Hexagonal SrAl2P2 from first principles

SrAl2P2 was built from SrAl2As2 (P63/mmc; itself a constructed crystal) by replacing As by P.

VASP relaxed the cell in r2SCAN, with PBE PAW potentials (Al, P, Sr_sv), a 450 eV cutoff, Gaussian smearing of 0.02 eV. That geometry also served for the hybrid HSE06 (VASP). A copy was also relaxed with PBEsol (VASP).

Computing times, on virtual CPUs of a shared Intel Xeon server
Method | k-points | One run
r2SCAN (VASP) | 7×7×2 | not given
r2SCAN (GPAW) | 7×7×2 | 2.8 min on 2 CPUs
PBEsol (VASP) | 7×7×2 | not given
TASK (GPAW) | 7×7×2 | 2 min on 2 CPUs
r2SCAN0 (VASP) | 4×4×1 | not given
HSE06 (VASP) | 4×4×1 | not given
One run is the wall time to compute the 10-atom cell from scratch, at fixed geometry with those k-points, plus any analysis of its bands, orbitals and charges, which differs between methods.

The formation energy's elemental references include orthorhombic P.

Method | Band gap (eV) | Formation energy (eV/atom) | Volume per atom (Å³) | Bulk modulus (GPa)
r2SCAN | 0.37 | −0.858 | 22.77 | n/a
HSE06 | 0.68 | n/a | n/a | n/a
PBEsol | 0.04 | −0.716 | 22.39 | 68

In r2SCAN the gap is indirect; the valence edge is mainly P p. r2SCAN0 typically makes a semiconductor's gap 0.7 eV too wide. The hybrid r2SCAN0 in the program VASP disagrees on the band gap, giving 1.46 eV.

At 0 K, r2SCAN finds no imaginary vibration at the zone centre.

The crystal is hexagonal (P63/mmc). Its primitive cell in JSON:
{"lattice_angstrom": [[3.9, 0.0, 0.0], [-1.95, 3.3775, 0.0], [0.0, 0.0, 17.288]], "species": ["Al", "Al", "Al", "Al", "P", "P", "P", "P", "Sr", "Sr"], "fractional": [[0.3333, 0.6667, 0.1753], [0.6667, 0.3333, 0.8247], [0.6667, 0.3333, 0.6753], [0.3333, 0.6667, 0.3247], [0.3333, 0.6667, 0.6196], [0.6667, 0.3333, 0.3804], [0.6667, 0.3333, 0.1196], [0.3333, 0.6667, 0.8804], [0.0, 0.0, 0.0], [0.0, 0.0, 0.5]]}